Relaxed structures: P4/nmm ThOSe(001) on Pm-3m BaSnO3(100)

5 cells of ThOSe(001) on 5 of BaSnO3(100), with [1-20] along [012]; the film is strained by +2.3% and +2.3% in the plane and −2.2% along its normal. The learned potential PET-MAD placed the film on the substrate, for up to three pairs of terminations. DFT then relaxed up to 6 Å on each side of the interface, with the rest of the substrate held and the rest of the film rigid, and the same atoms of each slab alone.

The interface (25 Ba, 115 O, 40 Se, 25 Sn and 40 Th atoms), relaxed in r2SCAN+rVV10:
245
Lattice="4.1233 8.2465 0 -8.2465 4.1233 0 0 0 60.48" pbc="T T F"
O -2.065 2.06 6.869
O -6.188 6.183 6.869
O -2.065 6.183 6.869
O 2.059 6.183 6.869
O -2.065 10.307 6.869
Ba -8.245 4.122 6.993
Ba -4.122 4.122 6.993
Ba 0.001 4.122 6.993
Ba -4.122 8.245 6.993
Ba 0.001 8.245 6.993
Sn -2.063 2.059 8.908
O 0 2.06 8.93
O -6.184 4.122 8.93
O -2.061 4.122 8.93
Sn -6.186 6.183 8.908
O -4.123 6.183 8.93
Sn -2.063 6.183 8.908
O 0 6.183 8.93
Sn 2.061 6.183 8.908
O -6.184 8.245 8.93
O -2.061 8.245 8.93
O 2.062 8.245 8.93
O -4.123 10.307 8.93
Sn -2.063 10.306 8.908
O 0 10.307 8.93
O -2.063 2.062 10.979
Ba -4.126 4.12 11.008
Ba -0.003 4.12 11.008
O -6.186 6.185 10.979
O -2.063 6.185 10.979
O 2.061 6.185 10.979
Ba -4.126 8.244 11.008
Ba -0.002 8.244 11.008
Ba 4.121 8.244 11.008
O -2.063 10.309 10.979
O -4.123 2.062 13.042
Sn -2.062 2.062 13.042
O 0 2.062 13.042
O -6.185 4.123 13.042
O -2.062 4.123 13.042
O 2.062 4.123 13.042
Sn -6.185 6.185 13.042
O -4.123 6.185 13.042
Sn -2.062 6.185 13.042
O 0 6.185 13.042
Sn 2.062 6.185 13.042
O -2.062 8.247 13.042
O 2.062 8.246 13.042
O -4.123 10.308 13.042
Sn -2.062 10.308 13.042
Ba 0 0 15.104
O -2.062 2.062 15.104
Ba -4.123 4.123 15.104
Ba 0 4.123 15.104
O -6.185 6.185 15.104
O -2.062 6.185 15.104
O 2.062 6.185 15.104
Ba -4.123 8.246 15.104
Ba 0 8.246 15.104
O -2.062 10.308 15.104
O -4.123 2.062 17.166
Sn -2.062 2.062 17.166
O 0 2.062 17.166
O -6.185 4.123 17.166
O -2.062 4.123 17.166
O 2.062 4.123 17.166
Sn -6.185 6.185 17.166
O -4.123 6.185 17.166
Sn -2.062 6.185 17.166
O 0 6.185 17.166
Sn 2.062 6.185 17.166
O -2.062 8.247 17.166
O 2.062 8.246 17.166
O -4.123 10.308 17.166
Sn -2.062 10.308 17.166
Ba 0 0 19.227
O -2.062 2.062 19.227
Ba -4.123 4.123 19.227
Ba 0 4.123 19.227
O -6.185 6.185 19.227
O -2.062 6.185 19.227
O 2.062 6.185 19.227
Ba -4.123 8.246 19.227
Ba 0 8.246 19.227
O -2.062 10.308 19.227
O -6.173 4.146 21.238
O -2.088 4.118 21.205
O 0.011 6.176 21.224
O -4.13 10.304 21.239
Sn -2.052 2.077 21.294
O 0.008 2.081 21.278
Sn -6.205 6.175 21.297
O -4.146 6.199 21.335
Sn -2.05 6.172 21.286
Sn 2.062 6.181 21.28
O -6.199 8.216 21.326
O -2.069 8.241 21.317
O 2.087 8.262 21.295
Sn -2.063 10.314 21.278
O 0.01 10.29 21.29
Ba -4.1 4.147 23.267
O -1.945 5.986 23.316
O 2.011 6.16 23.321
Ba -4.169 8.239 23.297
Ba 0.03 8.186 23.293
Ba 4.069 8.256 23.308
O -2.109 10.527 23.286
O -1.918 2.198 23.394
Ba 0.039 4.153 23.411
O -6.376 6.035 23.586
O -2.078 8.13 24.922
O -4.278 2.173 25.009
O -4.088 10.385 25.031
O -4.058 6.103 25.121
O 2.089 8.345 25.157
Sn -2.122 10.047 25.28
Sn -2.345 2.078 25.426
Sn -1.991 6.152 25.391
O 0.076 6.257 25.366
Sn 2.127 6.273 25.409
O -6.079 8.315 25.391
O -1.951 4.073 25.554
Sn -6.004 6.354 25.603
O 0.478 1.602 26.496
O -1.982 10.556 27.165
Se -5.2 5.243 27.935
Se 3.224 6.622 27.892
Se -2.105 7.265 27.92
Se -2.829 1.768 27.988
Se 0.348 4.296 28.119
Th 0.097 1.378 28.743
Th -1.7 10.407 29.192
Th -2.47 4.619 29.315
Th 0.718 7.067 29.34
Th -5.027 7.963 29.327
O -7.106 3.843 30.318
O -3.387 9.172 30.43
O -1.312 2.976 30.52
O -4.174 3.425 30.454
O -3.766 6.3 30.541
O -6.625 6.664 30.466
O 2.358 8.308 30.509
O -0.487 8.742 30.464
O 2.006 5.454 30.583
O -0.923 5.88 30.589
Th -5.448 5.043 31.746
Th -4.609 10.896 31.743
Th -2.899 1.725 31.759
Th 0.338 4.154 31.765
Th -2.147 7.524 31.843
Se -0.07 1.331 32.955
Se -2.544 4.63 32.955
Se 0.754 7.104 32.955
Se -5.018 7.929 32.955
Se -1.72 10.403 32.955
Se -2.957 1.744 34.878
Se 0.342 4.218 34.878
Se -5.431 5.042 34.878
Se -2.132 7.516 34.878
Se -4.606 10.815 34.878
Th -0.07 1.329 36.072
Th -2.544 4.628 36.072
Th 0.754 7.102 36.072
Th -5.018 7.926 36.072
Th -1.72 10.4 36.072
O -1.307 2.981 37.361
O -4.194 3.392 37.361
O -7.08 3.805 37.361
O 1.991 5.455 37.361
O -0.895 5.866 37.361
O -3.781 6.279 37.361
O -6.668 6.691 37.361
O 2.403 8.34 37.361
O -0.483 8.753 37.361
O -3.369 9.165 37.361
Th -2.955 1.744 38.647
Th 0.344 4.218 38.647
Th -5.429 5.043 38.647
Th -2.13 7.517 38.647
Th -4.604 10.815 38.647
Se -0.07 1.331 39.844
Se -2.544 4.63 39.844
Se 0.754 7.104 39.844
Se -5.018 7.929 39.844
Se -1.72 10.403 39.844
Se -2.957 1.744 41.767
Se 0.342 4.218 41.767
Se -5.431 5.042 41.767
Se -2.132 7.516 41.767
Se -4.606 10.815 41.767
Th -0.07 1.329 42.962
Th -2.544 4.628 42.962
Th 0.754 7.102 42.962
Th -5.018 7.926 42.962
Th -1.72 10.4 42.962
O -1.307 2.981 44.25
O -7.08 3.805 44.25
O 1.991 5.455 44.25
O -3.781 6.279 44.25
O -0.483 8.753 44.25
O -4.194 3.392 44.251
O -0.895 5.866 44.251
O -6.668 6.691 44.251
O 2.403 8.34 44.251
O -3.369 9.165 44.251
Th -2.955 1.744 45.536
Th 0.344 4.218 45.536
Th -5.429 5.043 45.536
Th -2.13 7.517 45.536
Th -4.604 10.815 45.536
Se -0.07 1.331 46.733
Se -2.544 4.63 46.733
Se 0.754 7.104 46.733
Se -5.018 7.929 46.733
Se -1.72 10.403 46.733
Se -2.957 1.744 48.656
Se 0.342 4.218 48.656
Se -5.431 5.042 48.656
Se -2.132 7.516 48.656
Se -4.606 10.815 48.656
Th -0.074 1.329 49.829
Th -2.548 4.627 49.829
Th 0.751 7.101 49.829
Th -5.022 7.926 49.829
Th -1.723 10.4 49.829
O -1.306 2.978 51.106
O -4.192 3.39 51.106
O -7.079 3.803 51.106
O 1.993 5.452 51.106
O -0.894 5.864 51.106
O -3.78 6.277 51.106
O -6.666 6.689 51.106
O 2.405 8.338 51.106
O -0.482 8.751 51.106
O -3.367 9.163 51.106
Th -2.958 1.738 52.347
Th 0.34 4.212 52.347
Th -5.432 5.037 52.347
Th -2.134 7.511 52.347
Th -4.608 10.809 52.347
Se -0.074 1.33 53.593
Se -2.548 4.629 53.593
Se 0.751 7.103 53.593
Se -5.022 7.928 53.593
Se -1.723 10.401 53.593

The strained slab of P4/nmm ThOSe(001) alone (40 O, 40 Se and 40 Th atoms), relaxed in r2SCAN+rVV10:
120
Lattice="4.1233 8.2465 0 -8.2465 4.1233 0 0 0 40.32" pbc="T T F"
Se -2.933 1.749 7.314
Se 0.366 4.223 7.314
Se -5.407 5.048 7.314
Se -2.108 7.522 7.314
Se -4.582 10.82 7.314
Th -0.047 1.337 8.589
Th -2.521 4.635 8.589
Th 0.778 7.109 8.589
Th -4.995 7.934 8.589
Th -1.696 10.408 8.589
O -1.283 2.986 9.857
O -4.17 3.398 9.857
O -7.056 3.811 9.857
O 2.015 5.46 9.857
O -0.871 5.872 9.857
O -3.757 6.284 9.857
O -6.644 6.697 9.857
O 2.428 8.346 9.857
O -0.459 8.758 9.857
O -3.345 9.171 9.857
Th -2.933 1.749 11.129
Th 0.366 4.223 11.129
Th -5.407 5.047 11.129
Th -2.108 7.521 11.129
Th -4.582 10.82 11.129
Se -0.046 1.337 12.31
Se -2.52 4.635 12.31
Se 0.778 7.109 12.31
Se -4.994 7.934 12.31
Se -1.696 10.408 12.31
Se -2.933 1.749 14.233
Se 0.366 4.223 14.233
Se -5.407 5.047 14.233
Se -2.108 7.521 14.233
Se -4.582 10.82 14.233
Th -0.046 1.334 15.427
Th -2.52 4.633 15.427
Th 0.778 7.107 15.427
Th -4.994 7.931 15.427
Th -1.696 10.405 15.427
O -1.283 2.986 16.715
O -4.17 3.397 16.717
O -7.056 3.811 16.715
O 2.015 5.46 16.715
O -0.871 5.871 16.717
O -3.757 6.285 16.715
O -6.644 6.696 16.717
O 2.427 8.345 16.717
O -0.459 8.758 16.715
O -3.345 9.17 16.717
Th -2.931 1.749 18.002
Th 0.368 4.223 18.002
Th -5.405 5.048 18.002
Th -2.106 7.522 18.002
Th -4.58 10.82 18.002
Se -0.046 1.337 19.199
Se -2.52 4.635 19.199
Se 0.778 7.109 19.199
Se -4.994 7.934 19.199
Se -1.696 10.408 19.199
Se -2.933 1.749 21.122
Se 0.366 4.223 21.122
Se -5.407 5.047 21.122
Se -2.108 7.521 21.122
Se -4.582 10.82 21.122
Th -0.046 1.334 22.317
Th -2.52 4.633 22.317
Th 0.778 7.107 22.317
Th -4.994 7.931 22.317
Th -1.696 10.405 22.317
O -1.283 2.986 23.605
O -4.17 3.397 23.606
O -7.056 3.811 23.605
O 2.015 5.46 23.605
O -0.871 5.871 23.606
O -3.757 6.285 23.605
O -6.644 6.696 23.606
O 2.427 8.345 23.606
O -0.459 8.758 23.605
O -3.345 9.17 23.606
Th -2.931 1.749 24.891
Th 0.368 4.223 24.891
Th -5.405 5.048 24.891
Th -2.106 7.522 24.891
Th -4.58 10.82 24.891
Se -0.046 1.337 26.088
Se -2.52 4.635 26.088
Se 0.778 7.109 26.088
Se -4.994 7.934 26.088
Se -1.696 10.408 26.088
Se -2.933 1.749 28.012
Se 0.366 4.223 28.012
Se -5.407 5.047 28.012
Se -2.108 7.521 28.012
Se -4.582 10.82 28.012
Th -0.05 1.334 29.184
Th -2.524 4.632 29.184
Th 0.775 7.106 29.184
Th -4.998 7.931 29.184
Th -1.699 10.405 29.184
O -1.282 2.983 30.461
O -4.168 3.396 30.461
O -7.055 3.808 30.461
O 2.017 5.457 30.461
O -0.869 5.87 30.461
O -3.756 6.282 30.461
O -6.642 6.694 30.461
O 2.429 8.343 30.461
O -0.457 8.756 30.461
O -3.343 9.168 30.461
Th -2.934 1.743 31.702
Th 0.364 4.217 31.702
Th -5.408 5.042 31.702
Th -2.11 7.516 31.702
Th -4.584 10.814 31.702
Se -0.05 1.335 32.948
Se -2.524 4.634 32.948
Se 0.775 7.108 32.948
Se -4.998 7.933 32.948
Se -1.699 10.406 32.948

The interface (25 Ba, 115 O, 40 Se, 25 Sn and 40 Th atoms), relaxed in r2SCAN+rVV10:
245
Lattice="4.1233 8.2465 0 -8.2465 4.1233 0 0 0 60.48" pbc="T T F"
Sn -2.063 2.06 6.624
O -0.001 2.059 6.606
O -6.182 4.122 6.606
O -2.059 4.122 6.606
Sn -6.187 6.184 6.624
O -4.124 6.182 6.606
Sn -2.063 6.184 6.624
O -0.001 6.182 6.606
Sn 2.06 6.184 6.624
O -6.182 8.245 6.606
O -2.059 8.245 6.606
O 2.064 8.245 6.606
O -4.124 10.306 6.606
Sn -2.063 10.307 6.624
O -0.001 10.306 6.606
Ba -4.125 4.12 8.597
Ba -0.002 4.12 8.597
Ba -4.125 8.243 8.597
Ba -0.002 8.243 8.597
Ba 4.122 8.243 8.597
O -2.062 2.061 8.65
O -6.185 6.184 8.65
O -2.062 6.184 8.65
O 2.062 6.184 8.65
O -2.062 10.307 8.65
O -4.123 2.061 10.706
Sn -2.061 2.06 10.712
O 0.001 2.061 10.706
O -6.183 4.122 10.707
O -2.059 4.122 10.707
Sn -6.184 6.183 10.712
O -4.123 6.184 10.706
Sn -2.061 6.183 10.712
O 0.001 6.184 10.706
Sn 2.062 6.183 10.712
O -6.183 8.245 10.707
O -2.059 8.245 10.707
O 2.064 8.245 10.707
O -4.122 10.308 10.706
Sn -2.061 10.306 10.712
Ba 0 0 12.767
O -2.062 2.062 12.767
Ba -4.123 4.123 12.767
Ba 0 4.123 12.767
O -6.185 6.185 12.767
O -2.062 6.185 12.767
O 2.062 6.185 12.767
Ba -4.123 8.246 12.767
Ba 0 8.246 12.767
O -2.062 10.308 12.767
O -4.123 2.062 14.829
Sn -2.062 2.062 14.829
O 0 2.062 14.829
O -6.185 4.123 14.829
O -2.062 4.123 14.829
O 2.062 4.123 14.829
Sn -6.185 6.185 14.829
O -4.123 6.185 14.829
Sn -2.062 6.185 14.829
O 0 6.185 14.829
Sn 2.062 6.185 14.829
O -2.062 8.247 14.829
O 2.062 8.246 14.829
O -4.123 10.308 14.829
Sn -2.062 10.308 14.829
Ba 0 0 16.89
O -2.062 2.062 16.89
Ba -4.123 4.123 16.89
Ba 0 4.123 16.89
O -6.185 6.185 16.89
O -2.062 6.185 16.89
O 2.062 6.185 16.89
Ba -4.123 8.246 16.89
Ba 0 8.246 16.89
O -2.062 10.308 16.89
O -4.123 2.062 18.952
Sn -2.062 2.062 18.952
O 0 2.062 18.952
O -6.185 4.123 18.952
O -2.062 4.123 18.952
O 2.062 4.123 18.952
Sn -6.185 6.185 18.952
O -4.123 6.185 18.952
Sn -2.062 6.185 18.952
O 0 6.185 18.952
Sn 2.062 6.185 18.952
O -2.062 8.247 18.952
O 2.062 8.246 18.952
O -4.123 10.308 18.952
Sn -2.062 10.308 18.952
Ba 0 0 20.996
O -2.053 2.05 21.014
Ba -4.125 4.121 20.99
Ba 0.002 4.121 20.991
O -6.198 6.178 21.013
O -2.061 6.184 20.999
O 2.072 6.193 21.014
Ba -4.126 8.249 20.99
Ba 0.002 8.249 20.991
O -2.069 10.32 21.013
O -2.049 4.123 23.03
O -4.124 6.174 23.025
O 0.001 6.197 23.029
O -2.072 8.248 23.025
O -4.123 2.063 23.055
Sn -2.061 2.069 23.094
O 0.006 2.052 23.089
O -6.195 4.118 23.084
O 2.06 4.123 23.055
Sn -6.178 6.184 23.092
Sn -2.062 6.186 23.064
Sn 2.055 6.186 23.093
O 2.071 8.253 23.088
O -4.131 10.318 23.083
Sn -2.063 10.302 23.092
Ba -0.001 0.001 25.011
Ba -4.124 4.13 24.989
Ba -0.008 4.123 24.994
Ba -4.117 8.247 24.986
Ba -0.001 8.24 24.99
O -2.064 2.105 25.137
O -6.141 6.184 25.134
O -2.062 6.189 25.084
O 2.021 6.181 25.135
O -2.062 10.267 25.132
Se 0.423 2.811 28.272
Se -5.34 3.659 28.276
Se -2.033 6.112 28.26
Se 1.27 8.576 28.275
Se -4.495 9.422 28.28
Th -2.443 3.231 29.524
Th 0.85 5.708 29.527
Th -4.922 6.524 29.528
Th -1.627 9.003 29.531
Th -4.097 12.302 29.585
O -1.216 1.58 30.806
O -0.796 4.464 30.805
O -3.687 4.878 30.805
O -6.572 5.298 30.807
O 2.501 6.936 30.807
O -0.383 7.355 30.803
O -3.273 7.767 30.804
O -6.159 8.177 30.796
O 0.026 10.239 30.796
O -2.854 10.652 30.807
Th 0.439 2.827 32.08
Th -5.324 3.642 32.08
Th -2.035 6.115 32.063
Th 1.255 8.591 32.08
Th -4.511 9.406 32.08
Se -2.447 3.23 33.254
Se 0.851 5.704 33.254
Se -4.921 6.529 33.254
Se -1.623 9.002 33.254
Se -4.096 12.301 33.254
Se 0.439 2.817 35.178
Se -5.334 3.642 35.178
Se -2.035 6.116 35.178
Se 1.263 8.59 35.178
Se -4.509 9.415 35.178
Th -2.447 3.228 36.372
Th 0.851 5.702 36.372
Th -4.921 6.526 36.372
Th -1.623 9 36.372
Th -4.097 12.299 36.372
O -1.21 1.581 37.66
O -0.798 4.466 37.661
O -3.684 4.879 37.66
O -6.571 5.29 37.661
O 2.5 6.94 37.661
O -0.386 7.353 37.66
O -3.272 7.764 37.661
O -6.158 8.178 37.66
O 0.026 10.238 37.661
O -2.86 10.652 37.66
Th 0.441 2.818 38.947
Th -5.332 3.643 38.947
Th -2.033 6.117 38.947
Th 1.266 8.591 38.947
Th -4.507 9.415 38.947
Se -2.447 3.23 40.144
Se 0.851 5.704 40.144
Se -4.921 6.529 40.144
Se -1.623 9.002 40.144
Se -4.096 12.301 40.144
Se 0.439 2.817 42.067
Se -5.334 3.642 42.067
Se -2.035 6.116 42.067
Se 1.263 8.59 42.067
Se -4.509 9.415 42.067
Th -2.447 3.228 43.261
Th 0.851 5.702 43.261
Th -4.921 6.526 43.261
Th -1.623 9 43.261
Th -4.097 12.299 43.261
O -1.21 1.581 44.55
O -3.684 4.879 44.55
O -0.386 7.353 44.55
O -6.158 8.178 44.55
O -2.86 10.652 44.55
O -0.798 4.466 44.551
O -6.571 5.29 44.551
O 2.5 6.94 44.551
O -3.272 7.764 44.551
O 0.026 10.238 44.551
Th 0.441 2.818 45.836
Th -5.332 3.643 45.836
Th -2.033 6.117 45.836
Th 1.266 8.591 45.836
Th -4.507 9.415 45.836
Se -2.447 3.23 47.033
Se 0.851 5.704 47.033
Se -4.921 6.529 47.033
Se -1.623 9.002 47.033
Se -4.096 12.301 47.033
Se 0.439 2.817 48.956
Se -5.334 3.642 48.956
Se -2.035 6.116 48.956
Se 1.263 8.59 48.956
Se -4.509 9.415 48.956
Th -2.451 3.227 50.129
Th 0.848 5.701 50.129
Th -4.925 6.526 50.129
Th -1.626 9 50.129
Th -4.1 12.298 50.129
O -1.209 1.578 51.406
O -0.796 4.464 51.406
O -3.683 4.877 51.406
O -6.569 5.289 51.406
O 2.502 6.938 51.406
O -0.384 7.351 51.406
O -3.27 7.763 51.406
O -6.157 8.175 51.406
O 0.028 10.237 51.406
O -2.858 10.649 51.406
Th 0.437 2.812 52.647
Th -5.335 3.637 52.647
Th -2.037 6.111 52.647
Th 1.262 8.585 52.647
Th -4.511 9.409 52.647
Se -2.451 3.229 53.893
Se 0.848 5.703 53.893
Se -4.925 6.527 53.893
Se -1.626 9.001 53.893
Se -4.1 12.3 53.893
